Relaxed structures from a DFT study of the gas-phase ligand exchange InCp + Al(CH3)3 → In(CH3) + Al(CH3)2Cp

They can include metastable forms and fragments. Learned potentials proposed many of the starting structures.

A free molecule (1 C, 3 H and 1 In atoms, singlet), relaxed in ωB97X-D3(BJ):
5
pbc="F F F"
In -1.772 0.437 0.858
C 0.176 -0.044 -0.086
H 0.838 0.841 -0.119
H 0.048 -0.4 -1.124
H 0.711 -0.835 0.471

A free molecule (1 Al, 7 C and 11 H atoms, singlet), relaxed in ωB97X-D3(BJ):
19
pbc="F F F"
Al -0.06 -0.391 -0.255
C 0.83 -2.102 0.121
H 1.379 -2.44 -0.777
H 1.533 -2.103 0.968
H 0.066 -2.877 0.314
C -1.238 -0.533 -1.826
H -1.258 -1.555 -2.239
H -0.911 0.144 -2.636
H -2.278 -0.25 -1.587
C 1.348 0.942 1.022
H 2.384 0.645 1.188
C 0.247 0.588 1.825
H 0.282 -0.026 2.726
C -0.934 1.102 1.208
H -1.953 0.996 1.584
C -0.545 1.813 0.046
H -1.217 2.29 -0.667
C 0.86 1.672 -0.103
H 1.463 2.086 -0.912

The products' complex (1 Al, 8 C, 14 H and 1 In atoms, singlet), relaxed in ωB97X-D3(BJ):
24
pbc="F F F"
In 1.948 -1.449 2.053
C -1.489 -1.379 -0.526
H -1.153 -2.312 -0.984
C -1.064 -0.882 0.779
H -0.824 -1.565 1.607
C -1.811 0.354 0.997
H -1.763 0.967 1.9
C -2.535 0.625 -0.148
H -3.133 1.521 -0.328
C -2.337 -0.443 -1.086
H -2.76 -0.486 -2.092
Al 0.628 0.077 0.045
C 0.578 1.364 -1.424
H 0.194 0.917 -2.355
H -0.055 2.235 -1.193
H 1.596 1.741 -1.635
C 1.884 -1.482 -0.557
H 1.704 -2.559 -0.39
H 2.978 -1.323 -0.588
H 1.54 -1.317 -1.596
C 1.411 1.082 1.704
H 0.926 2.005 1.334
H 1.049 0.994 2.744
H 2.49 1.318 1.741
